Relaxed point defects in Cd4Se3S (Pmn21)

Each is one defect in a periodic cell, named by the atoms that it adds and removes. Nearby atoms may have rearranged, and its site needn't be the most stable one. Unless it was free, the lattice is the bulk crystal's, which may come from another functional.

One interstitial Co atom (Cd24CoS6Se18, charge +2, atomic moments summing to 2.8 μB), relaxed in HSE06:
49
Lattice="0 7.4396 -6.9993 8.5893 0 -6.9993 -8.5893 -7.4396 -6.9993" pbc="T T T"
Cd -0.036 -1.271 -17.553
Cd 2.04 2.508 -17.251
Se -2.201 -2.453 -16.625
Se -0.08 1.185 -16.549
Cd -4.298 1.268 -14.666
Cd 0.009 -6.321 -13.987
Cd -2.115 -2.406 -13.991
Cd 6.49 4.985 -13.974
Cd 2.093 -2.505 -13.89
Cd -0.052 1.07 -13.889
Cd 4.247 1.276 -13.873
Se -2.11 -4.933 -13.22
S -0.01 -1.324 -13.085
Se -4.322 -1.061 -13.059
Se -2.326 2.337 -13.06
Se 2.047 2.477 -13.125
Co -4.341 1.204 -11.986
Cd -2.132 -4.965 -10.606
Cd -6.497 -4.95 -10.61
Cd 4.275 6.185 -10.623
Cd -0.043 -1.268 -10.548
Cd 4.289 -1.124 -10.47
Cd 2.21 2.488 -10.453
Cd 6.389 2.464 -10.465
Cd -4.309 -1.361 -10.265
Cd -2.076 2.539 -10.264
S -4.318 -6.185 -10.047
S -4.309 1.229 -9.68
S 4.289 1.274 -9.663
Se -6.514 -2.525 -9.551
Se 2.139 -2.43 -9.629
Se 0.033 1.196 -9.618
Se -2.148 5.037 -9.627
Se 2.157 4.996 -9.612
Se -2.126 -2.546 -9.54
Cd 4.297 1.27 -7.111
Cd 2.053 -2.445 -6.981
Cd -0.014 1.119 -6.963
Cd 2.037 5.039 -6.971
Cd -2.125 -2.498 -6.877
Se 4.271 -1.23 -6.239
Se 2.127 2.51 -6.226
Se -6.308 -5.098 -6.056
S -0.035 -1.286 -6.116
Se -4.319 -1.243 -6.131
Se -2.141 2.47 -6.14
S -0.029 6.196 -6.092
Cd 0.033 -1.228 -3.576
Se 0 1.239 -2.626

One interstitial Co atom (Cd24CoS6Se18, charge +1, atomic moments summing to 1.9 μB), loosely relaxed in HSE06:
49
Lattice="0 7.4396 -6.9993 8.5893 0 -6.9993 -8.5893 -7.4396 -6.9993" pbc="T T T"
Cd -0.024 -1.285 -17.585
Cd 2.042 2.587 -17.343
Se -2.184 -2.457 -16.614
Se -0.04 1.187 -16.612
Cd -4.189 1.319 -14.344
Cd -0.029 -6.327 -14.001
Cd -2.103 -2.415 -13.967
Cd 0.005 1.126 -13.959
Cd 4.274 1.237 -13.99
Cd 6.467 4.971 -13.985
Cd 2.099 -2.5 -13.908
Se -2.137 -4.944 -13.18
Se 2.123 2.481 -13.153
S 0.007 -1.277 -13.12
Se -4.356 -1.167 -13.107
Se -2.142 2.443 -13.118
Co -4.877 0.899 -11.74
Cd -2.172 -4.998 -10.551
Cd -0.016 -1.2 -10.583
Cd -6.449 -4.99 -10.522
Cd 4.318 -1.13 -10.497
Cd 2.208 2.471 -10.49
Cd 6.374 2.471 -10.481
Cd 4.283 6.252 -10.526
Cd -2.153 2.5 -10.443
Cd -4.276 -1.384 -10.334
S -4.306 -6.176 -9.793
S 4.285 1.268 -9.658
Se -6.497 -2.518 -9.569
Se -2.086 -2.525 -9.597
Se 2.144 -2.382 -9.617
Se 0.01 1.25 -9.631
S -4.281 1.257 -9.642
Se -2.156 4.997 -9.637
Se 2.142 4.982 -9.646
Cd 4.287 1.274 -7.108
Cd 2.092 -2.427 -6.958
Cd 0.007 1.165 -6.977
Cd 2.041 5.005 -7.005
Cd -2.056 -2.473 -6.939
Se -4.286 -1.261 -6.152
Se 4.293 -1.204 -6.167
Se 2.141 2.499 -6.161
Se -6.427 -5.073 -6.108
S 0.003 -1.24 -6.134
Se -2.15 2.46 -6.144
S -0.037 6.169 -6.125
Cd 0.001 -1.242 -3.59
Se -0.026 1.228 -2.643

One interstitial Co atom (Cd24CoS6Se18, atomic moments summing to 1.4 μB), loosely relaxed in HSE06:
49
Lattice="0 7.4396 -6.9993 8.5893 0 -6.9993 -8.5893 -7.4396 -6.9993" pbc="T T T"
Cd 0.005 -1.254 -17.596
Cd 2.081 2.512 -17.376
Se -2.167 -2.449 -16.654
Se -0.052 1.201 -16.605
Cd -4.325 1.229 -14.537
Cd 0.005 -6.314 -13.997
Cd -2.128 -2.427 -13.997
Cd 4.239 1.242 -13.95
Cd 6.484 4.968 -13.987
Cd 2.085 -2.549 -13.918
Cd -0.066 1.087 -13.936
Se -2.136 -4.964 -13.222
S -0.007 -1.317 -13.135
Se -4.321 -1.168 -13.117
Se -2.265 2.357 -13.099
Se 2.062 2.467 -13.142
Co -4.347 1.131 -11.889
Cd -2.149 -4.955 -10.589
Cd -6.47 -4.947 -10.593
Cd -0.028 -1.257 -10.599
Cd 4.296 6.217 -10.598
Cd 4.296 -1.125 -10.495
Cd 2.186 2.481 -10.483
Cd 6.384 2.477 -10.488
Cd -4.293 -1.292 -10.374
Cd -2.126 2.527 -10.396
S -4.319 -6.182 -9.963
S 4.282 1.281 -9.677
Se -6.483 -2.502 -9.59
Se -2.125 -2.513 -9.582
Se 2.143 -2.422 -9.643
Se 0.011 1.21 -9.643
S -4.299 1.268 -9.605
Se -2.146 5.03 -9.64
Se 2.156 4.993 -9.645
Cd 4.275 1.263 -7.124
Cd 2.053 -2.461 -6.994
Cd -0.036 1.115 -6.993
Cd 2.067 5.016 -6.989
Cd -2.113 -2.535 -6.912
Se 4.272 -1.235 -6.23
Se 2.107 2.481 -6.225
Se -6.382 -5.086 -6.099
Se -4.314 -1.263 -6.148
S -0.029 -1.281 -6.139
Se -2.158 2.458 -6.15
S -0.026 6.173 -6.143
Cd 0.024 -1.225 -3.596
Se -0.013 1.241 -2.652

One interstitial Co atom (Cd24CoS6Se18, charge +3, atomic moments summing to 2.1 μB), loosely relaxed in HSE06:
49
Lattice="0 7.4396 -6.9993 8.5893 0 -6.9993 -8.5893 -7.4396 -6.9993" pbc="T T T"
Cd 0.027 -1.332 -17.621
Cd 2.117 2.173 -17.303
Se -2.14 -2.463 -16.685
Se -0.134 1.144 -16.627
Cd 1.908 -2.39 -14.197
Cd -4.359 1.07 -14.233
Cd -0.179 -6.429 -14.106
Cd -2.175 -2.463 -14.071
Cd 0.315 0.945 -14.096
Cd 4.272 1.428 -13.987
Cd 6.574 4.944 -13.958
Se -2.083 -4.938 -13.136
Se -4.298 -1.252 -13.096
S -0.073 -1.295 -13.138
Se 2.073 2.53 -13.1
Se -2.858 2.8 -12.836
Cd 0.136 -1.327 -10.598
Cd 4.334 6.257 -10.599
Cd -6.378 -5.016 -10.542
Cd -2.271 -4.947 -10.503
Cd 6.45 2.483 -10.496
Cd -4.171 -1.189 -10.447
Cd 2.19 2.494 -10.417
Cd 4.544 -0.97 -10.327
Cd -2.213 2.431 -10.195
Se 2.385 -2.594 -9.875
S -4.3 -6.224 -9.711
Se -6.372 -2.489 -9.737
Se 0.021 1.158 -9.702
Se 2.219 4.993 -9.652
Se -2.039 -2.484 -9.636
S 4.325 1.367 -9.621
Se -2.021 4.989 -9.621
S -4.31 1.169 -9.507
Cd 2.188 -2.449 -7.1
Cd 4.331 1.279 -7.071
Cd -2.071 -2.338 -7.029
Cd 0.054 1.11 -7.04
Cd 2.123 4.955 -7.009
S 0.077 -1.309 -6.232
Se 4.351 -1.236 -6.247
Se -2.076 2.426 -6.152
Se 2.158 2.45 -6.179
Se -6.393 -4.92 -6.077
Se -4.372 -1.215 -6.091
S 0.058 6.169 -6.147
Co -4.828 -3.36 -5.025
Cd 0.121 -1.267 -3.672
Se 0.031 1.202 -2.689

One interstitial Co atom (Cd24CoS6Se18, charge -1), loosely relaxed in HSE06:
49
Lattice="0 7.4396 -6.9993 8.5893 0 -6.9993 -8.5893 -7.4396 -6.9993" pbc="T T T"
Cd 0.058 -1.273 -17.608
Cd 2.126 2.436 -17.371
Se -2.156 -2.464 -16.637
Se -0.101 1.183 -16.65
Cd -4.087 1.367 -14.164
Cd 4.313 1.206 -14.149
Cd 0.03 -6.328 -13.995
Cd -2.197 -2.398 -13.958
Cd 0.081 1.097 -14.024
Cd 6.446 4.955 -14.022
Cd 2.024 -2.624 -13.866
Se -2.13 -4.959 -13.191
Se -4.389 -1.116 -13.17
Se 2.193 2.464 -13.184
Se -1.944 2.584 -13.234
S -0.033 -1.278 -13.13
Co -4.92 0.794 -11.637
Cd -0.054 -1.196 -10.587
Cd -2.19 2.487 -10.62
Cd -6.44 -5.038 -10.481
Cd -2.229 -4.989 -10.538
Cd 4.284 -1.169 -10.515
Cd 2.222 2.452 -10.527
Cd 6.372 2.473 -10.489
Cd 4.303 6.274 -10.48
Cd -4.403 -1.267 -10.341
S -4.309 -6.186 -9.691
Se -2.172 -2.49 -9.682
Se 2.1 -2.445 -9.677
S 4.286 1.243 -9.66
Se 0.011 1.278 -9.676
S -4.188 1.366 -9.668
Se -2.162 4.988 -9.676
Se 2.128 4.97 -9.704
Se -6.545 -2.608 -9.515
Cd 4.29 1.263 -7.101
Cd 2.085 -2.455 -7.025
Cd -2.074 -2.363 -7.05
Cd 0.033 1.219 -7.024
Cd 2.08 5.047 -7.037
Se -4.338 -1.266 -6.173
S 0.021 -1.196 -6.198
Se 4.274 -1.22 -6.157
Se -2.153 2.447 -6.155
S -0.057 6.138 -6.161
Se -6.382 -5.143 -6.106
Se 2.16 2.516 -6.15
Cd -0.023 -1.257 -3.647
Se -0.054 1.188 -2.659
